Relaxed structures from a DFT study of interstitial N at the metastable form of the Σ5 (310)[001] symmetric tilt grain boundary in θ-CuAl2

They can include metastable forms and reference structures, such as a clean host or a free molecule. Learned potentials proposed many of the starting structures, and made any amorphous part.

A periodic cell (Al112Cu56N), relaxed in r2SCAN with the first 24 atoms held:
169
Lattice="9.5995 0 0 -2.3999 9.4891 0 0 0 26.8257" pbc="T T T"
Al 3.6 2.923 0.104
Al 8.4 2.923 0.104
Al -1.199 8.609 0.603
Al 3.6 8.609 0.603
Al 1.2 2.203 1.254
Al 6 2.203 1.254
Cu 0.021 4.552 1.333
Cu 2.38 4.552 1.333
Cu 4.82 4.552 1.333
Cu 7.179 4.552 1.333
Al 3.6 0.436 1.421
Al 8.4 0.436 1.421
Al 1.2 6.786 1.358
Al 6 6.786 1.358
Al 1.2 6.831 25.486
Al 6 6.831 25.486
Al 1.2 3.562 25.773
Al 6 3.562 25.773
Cu 0.025 1.041 26.032
Cu 2.376 1.041 26.032
Cu 4.824 1.041 26.032
Cu 7.175 1.041 26.032
Al -1.199 5.928 26.422
Al 3.6 5.928 26.422
Al 3.588 2.858 2.867
Al 8.386 2.858 2.866
Al -1.202 6.094 2.887
Al 3.598 6.094 2.886
Cu -0.005 8.312 2.964
Cu 2.395 8.308 2.971
Cu 4.794 8.312 2.969
Cu 7.194 8.308 2.969
Al 1.185 0.965 3.516
Al 5.986 0.966 3.517
Al 1.19 4.266 3.547
Al 5.991 4.264 3.548
Al 1.183 6.718 4.624
Al 5.984 6.712 4.628
Al 3.587 0.32 4.7
Al 8.389 0.32 4.705
Cu -0.023 2.591 5.04
Cu 2.382 2.586 5.045
Cu 4.778 2.591 5.044
Cu 7.182 2.585 5.045
Al -1.221 4.836 5.29
Al 3.581 4.835 5.288
Al -1.216 8.015 5.268
Al 3.584 8.018 5.268
Al 1.167 0.922 6.52
Al 5.973 0.925 6.527
Al 1.169 4.175 6.631
Al 5.98 4.166 6.649
Cu -0.024 6.397 6.892
Cu 2.375 6.402 6.878
Cu 4.774 6.395 6.893
Cu 7.175 6.396 6.891
Al 1.173 8.623 7.113
Al 5.967 8.624 7.117
Al 3.572 2.35 7.252
Al 8.37 2.353 7.258
Al 3.58 4.774 8.463
Al 8.376 4.757 8.488
Al -1.237 7.966 8.462
Al 3.57 7.975 8.47
Cu -0.047 0.686 8.732
Cu 2.371 0.682 8.729
Cu 4.77 0.689 8.739
Cu 7.173 0.694 8.749
Al 1.139 2.945 9.005
Al 6.022 2.964 9.025
Al 1.183 6.112 9.137
Al 5.982 6.102 9.148
Al 3.601 2.306 10.209
Al 1.184 8.539 10.333
Al 5.935 8.517 10.336
Al 8.374 2.192 10.418
Cu 2.378 4.479 10.698
Cu 4.774 4.466 10.747
Cu -0.014 4.431 10.754
Cu 7.199 4.465 10.782
Al -1.199 6.757 10.826
Al 3.549 6.792 10.849
Al 1.142 0.217 10.85
Al 5.958 0.377 10.924
Al 1.219 2.539 11.953
Al 5.985 2.696 12.09
Al 5.947 5.981 12.331
Al 1.192 5.846 12.421
Cu -0.023 8.378 12.599
Cu 2.321 8.495 12.619
Cu 4.784 8.479 12.615
Cu 7.138 8.453 12.64
Al 8.42 3.538 13.007
Al 3.587 3.767 12.955
N 2.429 2.328 13.37
Al -1.244 6.528 13.509
Al 3.562 6.634 13.559
Al 3.401 0.836 14.05
Al 8.38 0.884 14.045
Cu 0.013 4.903 14.737
Al 1.137 7.318 14.68
Al 5.974 7.287 14.676
Al 1.262 2.746 14.839
Al 5.973 2.72 14.772
Cu 7.151 4.928 14.757
Cu 4.785 4.963 14.774
Cu 2.363 5.052 14.844
Al 3.539 9.137 14.799
Al -1.266 8.974 14.921
Al 8.362 3.403 16.325
Al -1.21 6.588 16.305
Al 3.582 6.718 16.312
Cu -0.022 1.197 16.384
Cu 4.744 1.214 16.368
Cu 7.164 1.19 16.393
Al 3.585 3.444 16.391
Cu 2.362 1.169 16.472
Al 5.976 8.536 16.946
Al 1.175 5.237 17.008
Al 5.966 5.244 16.982
Al 1.164 8.524 16.957
Al 1.183 2.779 18.075
Al 5.975 2.777 18.06
Al 3.567 9.193 18.124
Al -1.233 9.162 18.162
Cu -0.026 6.899 18.495
Cu 2.381 6.919 18.493
Cu 4.779 6.924 18.491
Cu 7.179 6.904 18.479
Al 3.583 1.468 18.723
Al 8.374 1.479 18.696
Al 8.379 4.655 18.727
Al 3.583 4.683 18.762
Al 1.187 8.566 19.983
Al 5.991 8.576 19.971
Al 1.178 5.326 20.101
Al 5.988 5.328 20.088
Cu -0.009 3.087 20.324
Cu 2.39 3.099 20.339
Cu 4.793 3.094 20.325
Cu 7.19 3.097 20.331
Al 5.996 0.861 20.55
Al 1.198 0.861 20.565
Al -1.214 7.143 20.704
Al 3.588 7.148 20.707
Al 3.598 1.508 21.894
Al 8.393 1.51 21.896
Al 3.6 4.734 21.915
Al 8.401 4.73 21.914
Cu -0.01 8.789 22.199
Cu 2.404 8.8 22.193
Cu 4.791 8.794 22.189
Cu 7.202 8.794 22.192
Al 1.202 6.549 22.48
Al 5.999 6.545 22.469
Al 1.196 3.388 22.581
Al 5.998 3.387 22.579
Al 1.2 0.955 23.765
Al 6 0.955 23.765
Al -1.2 7.295 23.878
Al 3.602 7.299 23.872
Al 3.603 2.715 24.246
Al 8.403 2.714 24.247
Cu -0.005 5.03 24.177
Cu 2.41 5.031 24.178
Cu 4.795 5.033 24.174
Cu 7.21 5.03 24.176
Al 1.2 9.153 24.349
Al 5.997 9.153 24.347

A periodic cell (Al112Cu56N), relaxed in r2SCAN with the first 24 atoms held:
169
Lattice="9.5995 0 0 -2.3999 9.4891 0 0 0 26.8257" pbc="T T T"
Al 3.6 2.923 0.104
Al 8.4 2.923 0.104
Al -1.199 8.609 0.603
Al 3.6 8.609 0.603
Al 1.2 2.203 1.254
Al 6 2.203 1.254
Cu 0.021 4.552 1.333
Cu 2.38 4.552 1.333
Cu 4.82 4.552 1.333
Cu 7.179 4.552 1.333
Al 3.6 0.436 1.421
Al 8.4 0.436 1.421
Al 1.2 6.786 1.358
Al 6 6.786 1.358
Al 1.2 6.831 25.486
Al 6 6.831 25.486
Al 1.2 3.562 25.773
Al 6 3.562 25.773
Cu 0.025 1.041 26.032
Cu 2.376 1.041 26.032
Cu 4.824 1.041 26.032
Cu 7.175 1.041 26.032
Al -1.199 5.928 26.422
Al 3.6 5.928 26.422
Al 3.592 2.858 2.875
Al 8.395 2.861 2.875
Al -1.201 6.098 2.889
Al 3.599 6.097 2.885
Cu 0.003 8.317 2.98
Cu 2.401 8.316 2.974
Cu 4.801 8.315 2.973
Cu 7.202 8.316 2.97
Al 1.202 0.976 3.525
Al 5.995 0.973 3.526
Al 1.197 4.265 3.553
Al 6 4.264 3.552
Al 1.195 6.721 4.628
Al 6 6.722 4.631
Al 3.598 0.324 4.729
Al 8.4 0.328 4.707
Cu -0.007 2.595 5.062
Cu 2.396 2.595 5.061
Cu 4.791 2.592 5.053
Cu 7.196 2.591 5.058
Al -1.201 4.845 5.29
Al 3.595 4.84 5.296
Al -1.201 8.029 5.281
Al 3.6 8.034 5.273
Al 1.206 0.934 6.556
Al 5.984 0.933 6.556
Al 1.192 4.165 6.68
Al 5.996 4.171 6.656
Cu -0.002 6.401 6.903
Cu 2.393 6.419 6.873
Cu 4.795 6.41 6.883
Cu 7.196 6.399 6.9
Al 5.986 8.636 7.114
Al 1.193 8.648 7.161
Al 3.597 2.352 7.276
Al 8.389 2.354 7.276
Al 3.622 4.783 8.448
Al -1.178 4.751 8.488
Al -1.211 7.989 8.456
Al 3.589 7.989 8.472
Cu -0.023 0.689 8.727
Cu 2.413 0.722 8.826
Cu 4.784 0.73 8.813
Cu 7.195 0.7 8.767
Al 1.264 2.913 9.103
Al 6.02 2.949 9.06
Al 1.224 6.108 9.129
Al 6.006 6.095 9.141
Al 1.203 8.517 10.328
Al 5.949 8.502 10.325
Al 8.43 2.188 10.437
Al 3.656 2.101 10.715
Cu 4.836 4.43 10.712
Cu 2.445 4.505 10.662
Cu 0.052 4.417 10.754
Cu 7.27 4.498 10.76
Al -1.15 6.752 10.806
Al 3.596 6.771 10.842
Al 1.115 0.217 10.864
Al 6.017 0.371 10.961
Al 1.241 2.573 12.107
Al 6.172 2.708 12.101
Al 5.959 5.942 12.337
Al 1.227 5.811 12.415
N 3.033 2.106 12.587
Cu -0.009 8.327 12.563
Cu 2.348 8.415 12.585
Cu 4.807 8.435 12.612
Cu 7.149 8.472 12.636
Al 3.722 3.835 12.887
Al 8.527 3.585 13.03
Al -1.25 6.529 13.487
Al 3.576 6.615 13.579
Al 3.475 0.808 13.895
Al 8.361 0.878 14.045
Cu 2.335 4.926 14.724
Al 1.151 7.297 14.656
Al 5.979 7.29 14.672
Al 5.98 2.712 14.773
Cu 4.784 4.946 14.785
Cu 7.143 4.938 14.75
Cu -0.031 4.992 14.81
Al -1.255 9.031 14.834
Al 3.531 9.098 14.785
Al 1.021 2.783 14.958
Cu 2.331 1.168 16.318
Cu 4.714 1.18 16.321
Al 3.535 3.395 16.3
Al 8.296 3.396 16.342
Al 3.546 6.643 16.298
Al -1.243 6.659 16.297
Cu -0.083 1.156 16.439
Cu 7.12 1.161 16.394
Al 1.134 8.505 16.929
Al 5.931 8.509 16.947
Al 1.16 5.228 16.984
Al 5.953 5.227 16.982
Al 1.139 2.758 18.049
Al 5.931 2.758 18.045
Al -1.254 9.158 18.122
Al 3.52 9.174 18.121
Cu -0.052 6.896 18.484
Cu 2.352 6.896 18.472
Cu 4.746 6.902 18.48
Cu 7.151 6.894 18.477
Al 3.538 1.467 18.658
Al 8.33 1.463 18.711
Al 3.558 4.645 18.702
Al 8.352 4.649 18.719
Al 1.169 8.572 19.952
Al 5.968 8.558 19.968
Al 1.161 5.316 20.085
Al 5.951 5.314 20.078
Cu -0.038 3.082 20.317
Cu 2.361 3.084 20.303
Cu 4.759 3.079 20.306
Cu 7.16 3.093 20.322
Al 1.173 0.849 20.539
Al 5.974 0.853 20.538
Al -1.232 7.137 20.697
Al 3.562 7.139 20.693
Al 3.571 1.508 21.885
Al 8.369 1.505 21.888
Al 3.585 4.72 21.9
Al 8.385 4.725 21.908
Cu -0.023 8.786 22.179
Cu 2.388 8.796 22.178
Cu 4.775 8.784 22.182
Cu 7.189 8.791 22.188
Al 1.194 6.542 22.47
Al 5.989 6.54 22.466
Al 1.183 3.381 22.566
Al 5.984 3.383 22.569
Al 1.193 0.952 23.76
Al 5.993 0.951 23.759
Al -1.206 7.292 23.871
Al 3.592 7.301 23.875
Al 3.599 2.711 24.242
Al 8.399 2.71 24.243
Cu -0.009 5.028 24.171
Cu 2.405 5.027 24.164
Cu 4.79 5.03 24.171
Cu 7.204 5.026 24.171
Al 1.191 9.152 24.34
Al 5.989 9.152 24.344

A periodic cell (Al112Cu56N), relaxed in r2SCAN with the first 24 atoms held:
169
Lattice="9.5995 0 0 -2.3999 9.4891 0 0 0 26.8257" pbc="T T T"
Al 3.6 2.923 0.104
Al 8.4 2.923 0.104
Al -1.199 8.609 0.603
Al 3.6 8.609 0.603
Al 1.2 2.203 1.254
Al 6 2.203 1.254
Cu 0.021 4.552 1.333
Cu 2.38 4.552 1.333
Cu 4.82 4.552 1.333
Cu 7.179 4.552 1.333
Al 3.6 0.436 1.421
Al 8.4 0.436 1.421
Al 1.2 6.786 1.358
Al 6 6.786 1.358
Al 1.2 6.831 25.486
Al 6 6.831 25.486
Al 1.2 3.562 25.773
Al 6 3.562 25.773
Cu 0.025 1.041 26.032
Cu 2.376 1.041 26.032
Cu 4.824 1.041 26.032
Cu 7.175 1.041 26.032
Al -1.199 5.928 26.422
Al 3.6 5.928 26.422
Al 8.386 2.85 2.87
Al 3.59 2.856 2.863
Al -1.206 6.087 2.891
Al 3.598 6.094 2.879
Cu -0.013 8.309 2.957
Cu 2.397 8.307 2.958
Cu 4.796 8.307 2.978
Cu 7.188 8.3 2.977
Al 1.171 0.961 3.51
Al 5.997 0.967 3.509
Al 1.182 4.248 3.542
Al 5.995 4.259 3.548
Al 1.168 6.715 4.597
Al 3.584 0.334 4.651
Al 8.384 0.311 4.719
Al 5.973 6.704 4.651
Cu 2.372 2.577 5.036
Cu 4.782 2.579 5.036
Cu -0.027 2.585 5.06
Cu 7.185 2.579 5.055
Al -1.218 4.835 5.305
Al 3.596 4.812 5.273
Al -1.221 8 5.273
Al 3.574 8.015 5.266
Al 1.159 0.908 6.543
Al 5.972 0.918 6.536
Al 5.975 4.164 6.644
Al 1.183 4.146 6.662
Cu 2.366 6.364 6.797
Cu -0.015 6.394 6.923
Cu 4.753 6.389 6.929
Cu 7.17 6.389 6.906
Al 1.13 8.665 7.018
Al 5.969 8.614 7.136
Al 3.56 2.298 7.226
Al 8.363 2.319 7.277
Al 3.622 4.643 8.432
Al 3.481 8.001 8.384
Al 8.364 4.74 8.486
Al -1.237 7.945 8.496
Cu 4.777 0.761 8.748
Cu 2.391 0.643 8.764
Cu -0.04 0.677 8.771
Cu 7.164 0.654 8.782
Al 1.19 2.901 9.051
Al 6.003 2.959 9.059
Al 1.232 5.96 9.101
Al 5.981 6.096 9.158
N 2.361 7.317 9.764
Al 5.964 8.517 10.359
Al 3.608 2.165 10.46
Al 8.37 2.185 10.473
Al 1.247 8.661 10.455
Cu -0.009 4.46 10.736
Cu 4.772 4.464 10.74
Cu 2.395 4.333 10.777
Cu 7.199 4.475 10.755
Al 1.16 0.289 10.911
Al 3.653 6.699 10.946
Al -1.228 6.758 10.883
Al 6.03 0.487 10.996
Al 1.158 2.575 12.105
Al 5.99 2.754 12.152
Al 5.979 5.782 12.489
Al 1.172 5.604 12.567
Cu 0.014 8.435 12.616
Cu 4.786 8.448 12.604
Cu 7.142 8.445 12.631
Cu 2.365 8.639 12.742
Al 3.543 3.606 13.034
Al 8.402 3.637 13.016
Al -1.22 6.6 13.568
Al 3.53 6.636 13.573
Al 8.379 0.921 14.02
Al 3.561 0.954 14.092
Al 1.16 7.344 14.674
Al 5.964 7.326 14.675
Al 1.178 2.722 14.793
Al 5.972 2.741 14.833
Cu -0.012 4.955 14.809
Cu 2.353 4.967 14.812
Cu 4.785 4.979 14.769
Cu 7.15 4.967 14.787
Al -1.236 9.09 14.84
Al 3.585 9.089 14.896
Al 3.575 3.417 16.338
Al 8.369 3.414 16.344
Al -1.216 6.669 16.319
Al 3.577 6.658 16.324
Cu -0.022 1.201 16.415
Cu 2.374 1.192 16.424
Cu 4.777 1.209 16.443
Cu 7.181 1.199 16.413
Al 1.177 5.25 17.012
Al 5.974 5.251 16.99
Al 1.181 8.535 16.968
Al 5.981 8.536 16.956
Al 1.185 2.788 18.078
Al 5.988 2.798 18.081
Al -1.22 9.185 18.155
Al 3.585 9.182 18.151
Cu -0.017 6.918 18.502
Cu 2.39 6.915 18.501
Cu 4.787 6.919 18.497
Cu 7.188 6.916 18.492
Al 3.583 1.487 18.724
Al 8.383 1.485 18.716
Al 3.592 4.667 18.737
Al 8.391 4.667 18.737
Al 1.197 8.577 19.981
Al 5.999 8.581 19.978
Al 1.191 5.328 20.095
Al 5.992 5.331 20.094
Cu -0.003 3.098 20.336
Cu 2.396 3.104 20.34
Cu 4.797 3.101 20.336
Cu 7.197 3.105 20.337
Al 1.203 0.869 20.566
Al 6.006 0.871 20.563
Al -1.208 7.149 20.712
Al 3.598 7.148 20.711
Al 3.602 1.514 21.901
Al 8.4 1.514 21.901
Al -1.198 4.737 21.92
Al 3.604 4.736 21.919
Cu -0.003 8.796 22.196
Cu 2.409 8.799 22.196
Cu 4.796 8.796 22.192
Cu 7.21 8.799 22.196
Al 1.202 6.551 22.479
Al 6.006 6.551 22.478
Al 1.199 3.387 22.587
Al 6.001 3.389 22.585
Al 1.202 0.957 23.768
Al 6.003 0.957 23.766
Al -1.196 7.3 23.879
Al 3.606 7.302 23.879
Cu -0.004 5.034 24.178
Cu 2.41 5.033 24.175
Cu 4.796 5.033 24.177
Cu 7.211 5.034 24.178
Al 3.602 2.718 24.251
Al 8.403 2.716 24.251
Al 6 9.153 24.349
Al 1.202 9.154 24.351

A periodic cell (Al112Cu56N), relaxed in r2SCAN with the first 24 atoms held:
169
Lattice="9.5995 0 0 -2.3999 9.4891 0 0 0 26.8257" pbc="T T T"
Al 3.6 2.923 0.104
Al 8.4 2.923 0.104
Al -1.199 8.609 0.603
Al 3.6 8.609 0.603
Al 1.2 2.203 1.254
Al 6 2.203 1.254
Cu 0.021 4.552 1.333
Cu 2.38 4.552 1.333
Cu 4.82 4.552 1.333
Cu 7.179 4.552 1.333
Al 3.6 0.436 1.421
Al 8.4 0.436 1.421
Al 1.2 6.786 1.358
Al 6 6.786 1.358
Al 1.2 6.831 25.486
Al 6 6.831 25.486
Al 1.2 3.562 25.773
Al 6 3.562 25.773
Cu 0.025 1.041 26.032
Cu 2.376 1.041 26.032
Cu 4.824 1.041 26.032
Cu 7.175 1.041 26.032
Al -1.199 5.928 26.422
Al 3.6 5.928 26.422
Al 3.586 2.861 2.868
Al 8.386 2.863 2.868
Al -1.202 6.095 2.884
Al 3.596 6.095 2.884
Cu -0.007 8.315 2.968
Cu 2.392 8.308 2.971
Cu 4.792 8.316 2.965
Cu 7.192 8.309 2.972
Al 1.183 0.97 3.518
Al 5.982 0.969 3.519
Al 1.188 4.264 3.546
Al 5.987 4.266 3.547
Al 1.179 6.717 4.626
Al 5.979 6.72 4.625
Al 3.583 0.323 4.707
Al 8.383 0.325 4.703
Cu -0.026 2.594 5.044
Cu 2.379 2.588 5.047
Cu 4.774 2.596 5.044
Cu 7.178 2.59 5.045
Al 3.571 4.84 5.287
Al 8.373 4.839 5.288
Al -1.22 8.021 5.27
Al 3.58 8.023 5.269
Al 1.163 0.929 6.533
Al 5.961 0.931 6.527
Al 1.17 4.172 6.645
Al 5.968 4.174 6.646
Cu -0.037 6.399 6.889
Cu 2.362 6.404 6.885
Cu 4.764 6.4 6.885
Cu 7.163 6.406 6.886
Al 1.156 8.634 7.12
Al 5.961 8.634 7.116
Al 3.565 2.354 7.261
Al 8.367 2.356 7.259
Al 3.55 4.766 8.472
Al 8.347 4.766 8.472
Al -1.245 7.98 8.463
Al 3.559 7.989 8.45
Cu 4.749 0.704 8.742
Cu 7.163 0.708 8.739
Cu -0.053 0.7 8.753
Cu 2.359 0.702 8.752
Al 1.145 2.947 9.031
Al 5.952 2.951 9.032
Al 1.154 6.107 9.137
Al 5.952 6.112 9.137
Al 1.154 8.541 10.32
Al 5.958 8.534 10.32
Al 3.545 2.2 10.423
Al 8.339 2.184 10.452
Cu 2.346 4.449 10.733
Cu -0.067 4.46 10.723
Cu 4.732 4.472 10.732
Cu 7.15 4.469 10.731
Al -1.225 6.782 10.823
Al 3.529 6.782 10.798
Al 1.154 0.338 10.91
Al 5.955 0.34 10.891
Al 5.929 2.664 12.019
Al 1.108 2.652 12.054
Al 5.947 5.978 12.299
Al 1.144 5.848 12.388
Cu -0.016 8.447 12.6
Cu 7.139 8.448 12.604
Cu 2.33 8.463 12.575
Cu 4.79 8.471 12.578
Al 3.513 3.549 12.976
Al 8.321 3.596 12.979
Al -1.252 6.57 13.514
Al 3.541 6.594 13.473
Al 3.573 0.885 13.983
Al 8.4 0.91 13.98
Cu 4.812 4.952 14.589
Al 1.159 7.31 14.634
Al 5.947 7.299 14.637
Al 1.165 2.706 14.749
Al 6.013 2.662 14.664
Cu -0.002 4.946 14.716
Al 3.598 9.091 14.746
Cu 7.151 4.931 14.782
Cu 2.375 4.957 14.769
Al -1.225 9.072 14.818
Al 3.636 3.34 16.152
Al 3.532 6.774 16.23
Cu 4.773 1.09 16.319
Al 8.412 3.402 16.294
Al -1.212 6.645 16.278
Cu -0.02 1.178 16.378
Cu 2.388 1.195 16.408
Cu 7.165 1.217 16.383
Al 1.161 5.234 16.946
Al 5.915 5.376 16.885
Al 1.154 8.487 16.94
Al 5.961 8.538 16.914
N 4.776 4.01 17.497
Al 1.174 2.779 18.044
Al 5.924 2.65 18.109
Al -1.238 9.155 18.122
Al 3.55 9.191 18.124
Cu -0.034 6.885 18.472
Cu 2.389 6.866 18.459
Cu 7.16 6.882 18.464
Cu 4.769 7 18.485
Al 8.395 1.494 18.685
Al 8.393 4.647 18.7
Al 3.519 1.348 18.755
Al 3.636 4.711 18.825
Al 1.191 8.489 19.989
Al 5.997 8.601 19.968
Al 1.171 5.315 20.082
Al 6.023 5.383 20.179
Cu -0.01 3.092 20.313
Cu 2.401 3.089 20.288
Cu 7.172 3.121 20.294
Cu 4.788 3.071 20.41
Al 1.187 0.859 20.55
Al 5.981 0.861 20.557
Al -1.229 7.149 20.691
Al 3.599 7.142 20.7
Al 3.573 1.49 21.909
Al 8.383 1.525 21.876
Al 3.606 4.734 21.916
Al 8.4 4.727 21.911
Cu -0.018 8.779 22.191
Cu 2.399 8.785 22.19
Cu 4.786 8.804 22.184
Cu 7.2 8.809 22.19
Al 1.196 6.538 22.472
Al 5.997 6.579 22.522
Al 1.199 3.385 22.559
Al 6.012 3.384 22.602
Al 1.198 0.958 23.763
Al 6 0.952 23.769
Al -1.2 7.306 23.891
Al 3.593 7.315 23.899
Al 3.604 2.714 24.25
Al 8.407 2.709 24.244
Cu -0.002 5.029 24.175
Cu 2.408 5.024 24.166
Cu 4.793 5.035 24.18
Cu 7.215 5.032 24.178
Al 1.198 9.157 24.346
Al 5.997 9.151 24.348

A periodic cell (Al112Cu56N), relaxed in r2SCAN with the first 24 atoms held:
169
Lattice="9.5995 0 0 -2.3999 9.4891 0 0 0 26.8257" pbc="T T T"
Al 3.6 2.923 0.104
Al 8.4 2.923 0.104
Al -1.199 8.609 0.603
Al 3.6 8.609 0.603
Al 1.2 2.203 1.254
Al 6 2.203 1.254
Cu 0.021 4.552 1.333
Cu 2.38 4.552 1.333
Cu 4.82 4.552 1.333
Cu 7.179 4.552 1.333
Al 3.6 0.436 1.421
Al 8.4 0.436 1.421
Al 1.2 6.786 1.358
Al 6 6.786 1.358
Al 1.2 6.831 25.486
Al 6 6.831 25.486
Al 1.2 3.562 25.773
Al 6 3.562 25.773
Cu 0.025 1.041 26.032
Cu 2.376 1.041 26.032
Cu 4.824 1.041 26.032
Cu 7.175 1.041 26.032
Al -1.199 5.928 26.422
Al 3.6 5.928 26.422
Al 3.579 2.86 2.866
Al 8.381 2.865 2.872
Al -1.206 6.101 2.878
Al 3.597 6.1 2.877
Cu -0.012 8.321 2.962
Cu 2.389 8.311 2.968
Cu 4.787 8.321 2.962
Cu 7.187 8.312 2.976
Al 1.169 0.975 3.517
Al 5.976 0.974 3.518
Al 1.181 4.263 3.546
Al 5.981 4.267 3.546
Al 1.171 6.723 4.611
Al 5.968 6.721 4.618
Al 3.573 0.331 4.693
Al 8.371 0.329 4.706
Cu 2.365 2.588 5.044
Cu 4.763 2.6 5.039
Cu -0.041 2.598 5.053
Cu 7.165 2.596 5.053
Al 3.563 4.837 5.283
Al 8.358 4.842 5.273
Al -1.226 8.034 5.266
Al 3.573 8.032 5.266
Al 1.139 0.948 6.546
Al 5.952 0.938 6.533
Al 1.153 4.174 6.647
Al 5.957 4.17 6.66
Cu -0.049 6.391 6.858
Cu 2.353 6.41 6.864
Cu 4.752 6.412 6.875
Cu 7.144 6.403 6.874
Al 1.158 8.64 7.102
Al 5.925 8.656 7.117
Al 3.549 2.357 7.249
Al 8.343 2.365 7.279
Al -1.255 8.06 8.31
Al 3.543 4.764 8.432
Al 8.319 4.769 8.493
Al 3.544 7.972 8.473
Cu 4.728 0.707 8.727
Cu -0.077 0.724 8.797
Cu 2.337 0.732 8.76
Cu 7.138 0.715 8.775
Al 1.116 2.962 9.044
Al 5.943 2.96 9.066
Al 1.14 6.073 9.093
Al 5.918 6.125 9.127
Al 1.101 8.52 10.221
Al 5.898 8.554 10.365
Al 3.537 2.174 10.471
Al 8.317 2.242 10.457
Al -1.305 6.856 10.603
Cu 2.328 4.449 10.672
Cu 4.723 4.462 10.675
Cu -0.095 4.516 10.795
Al 5.904 0.361 10.909
Cu 7.138 4.529 10.851
Al 3.515 6.762 10.851
Al 1.137 0.322 10.972
Al 1.175 2.697 12.062
Al 5.865 2.666 12.088
Al 1.279 5.86 12.362
Al 5.696 5.917 12.364
Cu 2.248 8.376 12.398
Cu -0.11 8.192 12.512
Cu 7.09 8.287 12.599
Cu 4.703 8.414 12.644
Al 3.559 3.799 12.878
Al -1.334 6.051 13.027
Al 3.357 0.994 13.094
Al 8.312 3.247 13.133
Al 3.402 6.773 13.789
Al 8.32 0.649 14.114
Al 0.825 7.171 14.579
Al 6.059 7.205 14.643
Al 3.201 9.411 14.584
Cu -0.067 4.84 14.72
Cu 2.287 4.822 14.714
Al -1.189 9.042 14.724
Al 1.192 2.577 14.763
Al 5.861 2.711 14.818
Cu 7.11 4.864 14.762
Cu 4.717 5.004 14.767
N 2.457 7.793 15.364
Al -1.256 6.57 16.245
Al 8.355 3.308 16.309
Al 3.512 3.389 16.348
Cu -0.007 1.108 16.399
Cu 2.413 1.086 16.398
Cu 7.156 1.084 16.382
Al 3.502 6.508 16.408
Cu 4.794 1.274 16.573
Al 1.369 8.507 16.904
Al 6.016 8.467 16.929
Al 1.138 5.1 16.993
Al 5.964 5.199 16.985
Al 1.205 2.682 18.075
Al 6.022 2.786 18.119
Al -1.165 9.119 18.122
Al 3.641 9.19 18.252
Cu 0.027 6.887 18.408
Cu 2.403 6.862 18.545
Cu 4.802 6.903 18.484
Cu 7.224 6.87 18.46
Al 8.4 1.45 18.701
Al 3.61 4.635 18.75
Al 8.413 4.625 18.703
Al 3.604 1.456 18.766
Al 1.222 8.538 19.977
Al 6.027 8.54 19.969
Al 1.193 5.298 20.097
Al 6.024 5.319 20.079
Cu 0.014 3.069 20.323
Cu 2.409 3.079 20.342
Cu 7.221 3.089 20.346
Cu 4.814 3.102 20.365
Al 1.21 0.833 20.543
Al 6.019 0.877 20.616
Al -1.173 7.13 20.67
Al 3.622 7.13 20.724
Al 3.605 1.494 21.908
Al 8.433 1.5 21.909
Al -1.184 4.728 21.912
Al 3.61 4.719 21.933
Cu 0.008 8.771 22.182
Cu 2.424 8.78 22.207
Cu 4.817 8.784 22.198
Cu 7.225 8.773 22.193
Al 1.208 6.535 22.475
Al 6.016 6.534 22.471
Al 1.203 3.377 22.583
Al 6.011 3.382 22.598
Al 1.21 0.947 23.761
Al 6.008 0.949 23.767
Al -1.186 7.294 23.883
Al 3.614 7.287 23.873
Al 3.604 2.711 24.248
Al 8.403 2.713 24.248
Cu -0.002 5.027 24.174
Cu 2.412 5.024 24.183
Cu 4.798 5.03 24.184
Cu 7.214 5.03 24.178
Al 1.203 9.152 24.348
Al 6.011 9.151 24.35
